Relaxed structures from a DFT study of Cl on O's site in amorphous In-Ga-Zn oxide (In:Ga:Zn = 2:1:1)

They can include metastable forms and reference structures, such as a clean host or a free molecule. Learned potentials proposed many of the starting structures, and made any amorphous part.

A periodic cell (ClGa18In36O98Zn18, charge +1), relaxed in r2SCAN:
171
Lattice="13.1053 0 0 0 13.1053 0 0 0 13.1053" pbc="T T T"
O 4.969 11.409 0.099
O 2.134 2.139 0.227
O 2.283 5.413 0.285
O 10.507 6.705 0.357
In 2.885 11.231 0.421
O 8.926 4.325 0.46
In 11.059 4.608 0.502
Zn 11.901 11.835 0.452
O 6.505 0.532 0.57
O 12.329 0.994 0.557
In 8.568 13.087 0.585
Ga 1.037 0.708 0.658
In 4.354 5.583 0.949
In 8.001 6.287 0.854
O 1.724 9.454 0.873
Ga 9.016 9.769 0.875
O 7.759 8.381 1.024
In 5.748 2.414 1.067
In 0.974 6.72 1.368
O 10.315 12.389 1.54
O 4.905 8.709 1.566
O 12.547 5.42 1.779
O 6.218 5.777 1.953
In 5.489 12.169 2.035
In 10.954 1.301 2.139
O 8.882 1.523 2.07
O 12.66 11.215 2.055
Ga 0.426 9.682 2.219
O 4.385 1.294 2.258
In 2.613 2.568 2.265
O 1.589 0.316 2.391
O 10.885 3.414 2.397
O 12.722 8.08 2.363
O 3.559 11.179 2.427
O 2.664 7.064 2.55
In 10.702 7.582 2.505
O 9.889 9.544 2.491
O 7.034 10.804 2.518
O 6.876 3.062 2.63
In 8.841 3.823 2.624
O 3.877 4.24 2.592
O 0.566 2.788 2.757
O 9.205 6.056 2.753
In 6.601 8.773 2.805
In 3.32 9.016 2.892
In 10.92 11.289 3.278
In 12.557 4.295 3.51
Zn 7.65 1.391 3.59
O 6.293 0.092 3.706
Zn 3.111 5.647 3.746
Zn 2.302 12.024 3.68
In 5.862 4.492 3.789
O 1.503 9.831 3.789
O 11.611 0.444 3.92
In 0.492 1.133 4.108
Ga 4.641 1.202 4.157
Zn 7.622 11.644 4.169
O 2.704 2.052 4.385
O 4.809 9.13 4.355
O 6.981 7.641 4.48
O 7.902 4.522 4.672
O 10.346 7.852 4.69
O 9.441 11.733 4.666
O 4.707 5.844 4.818
O 3.908 12.716 4.816
In 8.662 6.504 4.871
O 8.857 1.774 4.995
O 5.43 2.642 5.022
O 1.722 5.039 4.971
O 11.992 10.432 4.988
O 11.531 5.074 5.07
O 1.134 12.591 5.25
Zn 10.1 0.371 5.283
Ga 0.385 9.356 5.258
Ga 5.179 7.551 5.356
Zn 4.76 10.892 5.353
O 0.353 7.505 5.542
O 0.204 2.741 5.569
Ga 2.01 3.285 5.574
Zn 10.377 9.602 5.71
O 6.625 10.99 5.688
O 3.142 7.744 6.066
Ga 1.842 6.481 6.174
In 8.138 3.17 6.332
In 11.52 6.875 6.261
In 11.932 3.808 6.687
In 2.829 12.889 6.667
O 3.518 10.937 6.787
In 12.871 12.066 6.849
Zn 4.885 2.524 6.901
O 9.507 6.347 6.855
O 0.765 10.161 6.91
O 11.015 0.075 7.01
O 5.794 7.339 7.046
O 2.914 2.907 7.07
O 9.356 10.313 7.18
Ga 7.547 10.684 7.16
O 10.03 3.244 7.271
O 11.274 8.635 7.389
In 2.595 9.218 7.442
O 6.813 2.038 7.554
O 1.113 0.379 7.799
O 4.421 0.627 7.834
O 2.05 5.408 7.823
Zn 6.296 0.228 7.933
O 7.497 4.64 7.884
O 12.212 5.548 7.896
Zn 5.792 5.66 7.852
Zn 10.674 1.706 8.155
O 7.758 12.217 8.229
O 0.982 7.906 8.285
O 4.923 4.01 8.396
Ga 8.961 5.602 8.444
Zn 5.521 8.467 8.549
O 7.082 9.559 8.527
In 10.026 11.991 8.529
O 12.399 2.777 8.613
Ga 3.059 3.956 8.654
In 9.609 8.735 8.724
Ga 0.65 6.188 8.763
O 12.153 11.369 8.816
In 12.67 9.293 8.893
Ga 0.753 1.685 9.036
O 3.879 9.273 9.048
Zn 6.664 3.248 9.104
O 8.418 7.191 9.323
Zn 3.471 0.578 9.558
O 10.013 0.77 9.673
O 2.333 2.455 9.663
O 5.68 6.662 9.72
O 9.715 4.788 9.923
O 9.364 10.541 9.949
O 2.457 12.017 9.885
In 11.672 4.295 9.972
O 11.249 8.192 10.064
Ga 3.65 10.661 10.19
In 7.262 10.864 10.198
O 5.26 11.514 10.321
O 0.262 5.384 10.358
Cl 2.539 7.38 10.51
O 0.102 0.929 10.57
O 3.332 4.651 10.57
Ga 8.543 1.236 10.742
O 7.622 2.817 10.671
Ga 7.199 7.281 10.697
In 0.435 11.96 10.667
O 0.544 9.862 10.821
Ga 4.41 6.103 10.898
O 7.465 12.891 10.939
O 4.375 1.245 11.127
O 6.71 8.996 11.248
Zn 8.52 4.327 11.543
In 11.491 1.265 11.704
Zn 1.487 5.603 11.736
Zn 10.088 10.956 11.661
O 11.618 12.14 11.716
In 3.269 2.867 11.75
O 11.545 3.456 11.896
O 7.634 6.029 11.908
O 3.277 9.799 11.885
In 5.61 12.924 11.861
In 11.45 7.923 12.07
Ga 1.518 8.954 12.079
O 9.505 1.264 12.324
O 4.826 6.894 12.468
O 0.393 7.514 12.541
In 5.264 9.026 12.716
O 1.352 12.308 12.726
O 10.618 9.588 12.929
O 8.431 11.145 12.87
O 4.801 3.719 12.955

A periodic cell (ClGa18In36O98Zn18, charge +1), relaxed in HSE06:
171
Lattice="13.1053 0 0 0 13.1053 0 0 0 13.1053" pbc="T T T"
O 4.932 11.444 0.116
O 2.128 2.163 0.246
O 2.321 5.466 0.272
O 8.935 4.343 0.435
O 10.533 6.698 0.358
In 2.875 11.222 0.433
In 11.062 4.614 0.474
Zn 11.903 11.883 0.485
In 8.578 0.004 0.608
O 6.515 0.523 0.573
O 12.329 1.01 0.578
Ga 1.041 0.727 0.683
In 7.991 6.286 0.831
In 4.384 5.518 0.902
O 1.694 9.47 0.867
Ga 8.995 9.76 0.858
O 7.751 8.368 1.032
In 5.734 2.376 1.082
In 0.98 6.727 1.348
O 4.887 8.719 1.558
O 10.315 12.421 1.571
O 12.618 5.352 1.688
O 6.223 5.749 1.917
In 5.481 12.146 2.039
O 8.891 1.55 2.08
O 12.629 11.182 2.067
In 10.955 1.316 2.165
Ga 0.405 9.659 2.229
O 4.36 1.296 2.256
In 2.601 2.574 2.29
O 12.688 8.056 2.325
O 1.562 0.336 2.421
O 10.873 3.433 2.367
O 3.541 11.173 2.435
In 10.668 7.606 2.498
O 9.866 9.546 2.473
O 6.997 10.784 2.544
O 6.872 3.069 2.606
In 8.827 3.831 2.568
O 3.869 4.244 2.571
O 2.582 7.11 2.604
O 9.2 6.056 2.729
O 0.574 2.802 2.824
In 6.581 8.764 2.792
In 3.31 9.022 2.901
In 10.896 11.266 3.276
In 12.531 4.32 3.45
Zn 7.638 1.417 3.603
O 6.286 0.097 3.674
Zn 3.113 5.661 3.72
Zn 2.291 12.041 3.687
In 5.861 4.48 3.773
O 1.482 9.817 3.788
O 11.614 0.487 3.935
Ga 4.632 1.199 4.147
In 0.486 1.148 4.153
Zn 7.602 11.643 4.181
O 2.714 2.054 4.394
O 4.8 9.115 4.351
O 6.986 7.638 4.456
O 7.907 4.509 4.649
O 9.432 11.738 4.648
O 10.334 7.821 4.68
O 4.725 5.854 4.773
In 8.653 6.491 4.843
O 3.907 12.717 4.816
O 11.961 10.363 4.937
O 8.82 1.728 5.038
O 5.424 2.642 4.995
O 1.764 5.034 4.985
O 11.596 5.059 5.06
Zn 10.108 0.357 5.29
Ga 5.189 7.543 5.344
Ga 0.368 9.348 5.255
O 1.127 12.604 5.282
Zn 4.755 10.875 5.363
Ga 2.027 3.286 5.585
O 0.353 7.502 5.577
O 0.249 2.698 5.656
Zn 10.386 9.567 5.737
O 6.614 11.012 5.715
O 3.139 7.737 6.093
Ga 1.85 6.47 6.175
In 11.517 6.857 6.249
In 8.176 3.185 6.326
In 11.962 3.802 6.682
In 2.845 12.886 6.663
O 9.519 6.293 6.808
O 3.474 10.925 6.761
Zn 4.899 2.546 6.889
O 0.734 10.159 6.904
In 12.908 12.087 6.912
O 11.037 0.047 7.019
O 5.791 7.344 7.033
O 2.949 2.931 7.075
O 10.071 3.214 7.236
O 9.353 10.294 7.197
Ga 7.551 10.685 7.171
O 11.261 8.599 7.41
In 2.565 9.215 7.437
O 6.814 2.068 7.524
O 1.154 0.373 7.838
O 4.43 0.609 7.826
O 2.051 5.415 7.839
Zn 6.326 0.253 7.883
O 7.523 4.647 7.877
O 12.227 5.54 7.877
Zn 5.821 5.671 7.859
Zn 10.702 1.691 8.155
O 7.772 12.226 8.212
O 0.974 7.923 8.325
O 4.934 4.032 8.415
Ga 8.977 5.626 8.425
Zn 5.493 8.477 8.528
O 7.04 9.588 8.536
In 10.021 11.989 8.527
O 12.409 2.775 8.631
Ga 3.071 3.962 8.661
Ga 0.645 6.194 8.76
In 9.63 8.759 8.762
O 12.148 11.358 8.832
In 12.663 9.296 8.905
O 3.852 9.292 9.033
Ga 0.763 1.687 9.058
Zn 6.683 3.254 9.087
O 8.42 7.217 9.294
Zn 3.489 0.559 9.555
O 10.001 0.757 9.656
O 2.337 2.465 9.672
O 5.685 6.68 9.717
O 9.748 4.823 9.895
O 2.457 12.015 9.928
In 11.686 4.29 9.966
O 9.345 10.56 9.956
O 11.249 8.23 10.093
Ga 3.641 10.653 10.205
In 7.243 10.872 10.193
O 0.252 5.401 10.359
O 5.25 11.494 10.358
Cl 2.558 7.387 10.502
O 0.091 0.921 10.576
O 7.662 2.816 10.642
O 3.337 4.646 10.589
Ga 8.545 1.219 10.736
Ga 7.205 7.302 10.68
In 0.443 11.965 10.704
O 0.556 9.878 10.827
Ga 4.412 6.104 10.879
O 7.44 12.895 10.921
O 4.366 1.223 11.141
O 6.705 9 11.266
Zn 8.536 4.342 11.508
In 11.497 1.265 11.724
Zn 1.513 5.616 11.717
Zn 10.084 10.972 11.672
O 11.627 12.144 11.741
In 3.273 2.843 11.752
O 11.526 3.449 11.878
O 7.671 6.056 11.883
O 3.281 9.782 11.901
In 5.608 12.917 11.873
In 11.456 7.923 12.085
Ga 1.51 8.964 12.085
O 9.51 1.233 12.311
O 4.853 6.863 12.454
O 0.396 7.522 12.53
In 5.239 8.984 12.706
O 1.36 12.327 12.758
O 4.814 3.667 12.947
O 10.569 9.56 12.903
O 8.438 11.175 12.903

A periodic cell (ClGa18In36O98Zn18, charge -1), relaxed in r2SCAN:
171
Lattice="13.1053 0 0 0 13.1053 0 0 0 13.1053" pbc="T T T"
O 4.991 11.47 0.146
O 2.064 2.185 0.258
O 8.935 4.346 0.419
In 11.065 4.707 0.38
O 2.113 5.489 0.41
Zn 11.893 11.888 0.433
O 6.504 0.586 0.487
O 12.287 0.935 0.508
O 10.223 6.839 0.481
In 2.934 11.319 0.464
In 8.502 13.001 0.633
Ga 1.009 0.723 0.672
Ga 8.947 9.715 0.729
In 7.977 6.316 0.825
O 7.582 8.439 0.941
In 4.229 5.653 1.037
O 1.792 9.595 0.989
In 5.773 2.46 1.054
O 10.258 12.333 1.499
In 0.91 6.831 1.596
O 4.895 8.773 1.633
O 12.325 5.67 1.927
O 6.177 5.782 1.919
O 8.852 1.491 2.048
In 10.919 1.287 2.084
O 12.59 11.291 2.066
In 5.481 12.26 2.06
O 10.892 3.404 2.237
O 4.403 1.345 2.268
In 2.619 2.653 2.266
Ga 0.44 9.819 2.252
O 1.582 0.326 2.399
O 9.778 9.523 2.391
In 10.687 7.553 2.482
O 12.69 8.256 2.483
O 7.063 10.905 2.474
O 3.604 11.273 2.49
O 6.901 3.1 2.62
In 8.868 3.864 2.575
O 2.695 7.107 2.636
O 0.559 2.833 2.724
O 3.818 4.335 2.698
O 9.107 6.034 2.786
In 6.616 8.88 2.847
In 3.302 9.092 2.924
In 10.821 11.225 3.241
In 12.468 4.277 3.454
Zn 7.659 1.456 3.62
O 6.301 0.149 3.73
In 5.859 4.521 3.78
O 1.523 9.977 3.819
Zn 2.329 12.069 3.754
O 11.606 0.505 3.872
Zn 3.091 5.749 3.956
In 0.488 1.153 4.093
Ga 4.612 1.258 4.186
Zn 7.609 11.72 4.181
O 2.716 2.091 4.362
O 4.758 9.149 4.411
O 6.979 7.689 4.481
O 10.293 7.877 4.627
O 9.433 11.809 4.65
O 7.847 4.539 4.726
O 4.776 5.86 4.884
In 8.634 6.494 4.874
O 3.942 12.764 4.909
O 8.921 1.857 4.963
O 5.453 2.661 5.042
O 11.318 4.979 4.953
O 11.97 10.483 4.981
O 1.712 5.042 5.085
Ga 0.374 9.405 5.226
Zn 10.142 0.427 5.275
O 0.308 7.584 5.336
O 1.169 12.647 5.294
Ga 5.189 7.582 5.374
Zn 4.787 10.915 5.429
O 0.227 2.701 5.564
Ga 2.028 3.286 5.618
O 6.666 10.812 5.588
Zn 10.417 9.568 5.728
In 11.543 6.871 6.074
O 3.012 7.623 6.077
In 8.157 3.192 6.354
Ga 1.553 6.468 6.372
In 11.932 3.802 6.618
O 9.585 6.349 6.837
In 2.902 12.908 6.775
Zn 4.958 2.46 6.941
O 0.783 10.127 6.919
O 3.534 10.916 6.854
In 12.91 12.075 6.858
O 11.088 0.135 6.987
O 2.947 2.794 7.089
O 5.76 7.423 7.084
Ga 7.556 10.749 7.126
O 12.854 5.606 7.16
O 9.328 10.191 7.162
O 10.045 3.284 7.29
O 11.335 8.573 7.348
In 2.616 9.135 7.418
O 6.874 2.078 7.617
Zn 5.761 5.708 7.843
O 7.991 12.399 7.824
O 1.161 0.331 7.874
O 7.513 4.728 7.891
O 4.531 0.596 7.974
O 2.183 5.358 8.032
Zn 10.742 1.778 8.211
O 0.991 7.711 8.213
Zn 6.464 0.303 8.307
O 4.973 4.005 8.35
Ga 9.011 5.637 8.431
In 10.026 12.014 8.419
O 12.44 2.842 8.567
Zn 5.485 8.551 8.587
O 6.897 9.815 8.551
Ga 3.126 3.907 8.685
In 9.705 8.734 8.719
Ga 0.598 5.939 8.849
In 12.761 9.216 8.833
O 12.139 11.314 8.767
Ga 0.743 1.72 9.011
Zn 6.7 3.345 9.116
O 3.76 9.167 9.141
O 8.377 7.264 9.243
Zn 3.457 0.626 9.617
O 10.032 0.766 9.655
O 2.331 2.434 9.694
O 5.604 6.693 9.735
O 9.861 4.918 9.885
O 9.328 10.589 9.876
O 2.518 12.03 9.933
O 11.287 8.285 10.085
In 11.878 4.501 10.191
Ga 3.616 10.603 10.24
In 7.28 10.791 10.374
O 7.193 13.069 10.412
O 0.076 0.907 10.516
O 5.258 11.36 10.482
O 7.708 2.881 10.644
O 3.462 4.576 10.569
Ga 7.182 7.234 10.645
In 0.472 11.965 10.606
Ga 8.506 1.237 10.662
Cl 2.31 7.227 10.654
O 0.689 9.882 10.724
Ga 4.343 6.112 10.928
O 4.319 1.265 11.23
O 6.708 8.919 11.263
Zn 8.683 4.359 11.48
Zn 10.18 10.891 11.54
In 11.407 1.179 11.604
O 11.67 12.076 11.679
In 3.21 2.911 11.798
O 11.277 3.256 11.783
In 5.591 12.931 11.823
O 7.647 6.005 11.856
O 12.192 5.714 11.956
O 3.297 9.782 11.962
Zn 0.991 5.899 12.05
In 11.402 7.76 12.088
O 9.394 0.995 12.242
Ga 1.531 9.074 12.153
O 4.736 6.904 12.507
O 8.329 11.133 12.668
O 1.374 12.334 12.729
O 0.365 7.808 12.791
In 5.322 8.98 12.787
O 10.511 9.511 12.804
O 4.673 3.754 13.082

A periodic cell (ClGa18In36O98Zn18, charge -1), relaxed in HSE06:
171
Lattice="13.1053 0 0 0 13.1053 0 0 0 13.1053" pbc="T T T"
O 4.91 11.609 0.172
O 2.076 2.197 0.277
O 8.972 4.358 0.336
In 11.101 4.707 0.338
O 2.137 5.51 0.407
O 6.541 0.606 0.481
O 12.291 0.944 0.523
O 10.237 6.833 0.487
In 2.909 11.326 0.494
Zn 11.895 11.923 0.462
In 8.521 13.024 0.624
Ga 1.011 0.746 0.699
Ga 8.944 9.696 0.706
In 7.986 6.306 0.8
O 7.597 8.411 0.94
In 4.253 5.585 1
O 1.754 9.621 0.978
In 5.759 2.428 1.08
O 10.247 12.356 1.527
In 0.918 6.831 1.583
O 4.887 8.816 1.605
O 12.361 5.641 1.88
O 6.187 5.76 1.879
In 10.934 1.278 2.105
O 8.871 1.528 2.055
O 12.55 11.26 2.085
In 5.466 12.246 2.076
O 10.912 3.396 2.162
O 4.384 1.349 2.272
In 2.617 2.665 2.288
Ga 0.416 9.801 2.264
O 1.559 0.327 2.424
In 8.873 3.806 2.406
O 12.668 8.231 2.446
O 9.758 9.495 2.372
In 10.671 7.538 2.474
O 7.027 10.895 2.499
O 3.587 11.252 2.513
O 6.91 3.116 2.605
O 3.822 4.34 2.689
O 2.652 7.149 2.658
O 0.576 2.843 2.766
O 9.108 5.947 2.76
In 6.615 8.877 2.8
In 3.304 9.096 2.935
In 10.777 11.168 3.229
In 12.437 4.272 3.404
Zn 7.654 1.486 3.643
O 6.297 0.162 3.702
In 5.868 4.516 3.78
O 1.503 9.957 3.817
Zn 2.306 12.063 3.765
O 11.617 0.586 3.902
Zn 3.105 5.782 3.944
In 0.499 1.167 4.128
Ga 4.6 1.25 4.183
Zn 7.582 11.719 4.2
O 2.718 2.087 4.368
O 7.037 7.709 4.434
O 4.777 9.131 4.396
O 10.28 7.82 4.607
O 9.42 11.829 4.61
O 7.766 4.56 4.814
O 4.804 5.906 4.826
In 8.643 6.442 4.838
O 11.364 4.95 4.947
O 11.921 10.403 4.924
O 3.939 12.759 4.907
O 8.88 1.822 5.021
O 5.432 2.661 5.018
O 1.749 5.034 5.081
Ga 0.349 9.395 5.223
Zn 10.149 0.418 5.276
Ga 5.301 7.588 5.329
O 1.155 12.648 5.318
O 0.273 7.578 5.351
Zn 4.775 10.885 5.436
O 0.266 2.675 5.623
Ga 2.044 3.288 5.623
O 6.651 10.841 5.633
Zn 10.415 9.516 5.757
In 11.53 6.847 6.074
O 2.951 7.623 6.106
Ga 1.535 6.445 6.349
In 8.182 3.208 6.376
In 11.963 3.794 6.615
O 9.592 6.295 6.806
O 3.485 10.889 6.824
In 2.913 12.884 6.765
Zn 4.959 2.49 6.93
O 0.739 10.129 6.91
In 12.938 12.094 6.916
O 11.103 0.108 6.998
O 2.97 2.826 7.093
O 12.869 5.608 7.149
O 5.763 7.436 7.064
O 9.325 10.19 7.176
Ga 7.56 10.755 7.154
O 10.08 3.265 7.269
O 11.299 8.534 7.374
In 2.567 9.123 7.43
O 6.859 2.101 7.603
Zn 5.791 5.724 7.844
O 8 12.403 7.841
O 1.203 0.325 7.895
O 7.528 4.733 7.93
O 4.525 0.575 7.956
O 2.175 5.373 8.049
Zn 10.767 1.768 8.21
Zn 6.469 0.32 8.266
O 0.951 7.748 8.274
O 4.97 4.035 8.363
Ga 9.026 5.654 8.425
In 10.026 12.02 8.43
O 12.456 2.833 8.567
Zn 5.466 8.572 8.559
O 6.885 9.835 8.576
Ga 3.123 3.921 8.688
Ga 0.594 5.962 8.845
In 9.7 8.762 8.752
O 12.127 11.307 8.782
In 12.728 9.23 8.854
Ga 0.752 1.717 9.02
Zn 6.689 3.347 9.118
O 3.748 9.203 9.126
O 8.388 7.279 9.237
Zn 3.458 0.628 9.603
O 10.034 0.764 9.652
O 2.329 2.441 9.697
O 5.6 6.716 9.727
O 9.886 4.933 9.869
O 9.312 10.608 9.887
O 2.528 12.035 9.984
O 11.267 8.333 10.12
In 11.896 4.51 10.178
Ga 3.625 10.608 10.263
In 7.272 10.796 10.401
O 7.2 13.06 10.441
O 0.07 0.89 10.507
O 5.265 11.348 10.544
O 7.723 2.87 10.626
O 3.451 4.569 10.584
Cl 2.327 7.244 10.647
Ga 7.18 7.248 10.629
Ga 8.514 1.227 10.663
In 0.492 11.972 10.663
O 0.688 9.901 10.753
Ga 4.331 6.109 10.893
O 4.34 1.288 11.197
O 6.699 8.917 11.285
Zn 8.672 4.378 11.425
Zn 10.2 10.886 11.542
In 11.423 1.185 11.61
O 11.676 12.086 11.703
In 3.218 2.894 11.797
O 11.357 3.255 11.767
O 7.649 6.023 11.836
In 5.589 12.964 11.83
O 12.2 5.732 11.936
Zn 1.011 5.907 12.04
O 3.31 9.77 11.983
In 11.417 7.76 12.101
O 9.417 1.007 12.238
Ga 1.526 9.089 12.171
O 4.736 6.855 12.489
O 8.34 11.14 12.694
O 0.38 7.801 12.783
In 5.265 8.901 12.751
O 10.5 9.492 12.792
O 1.368 12.355 12.761
O 4.688 3.708 13.079
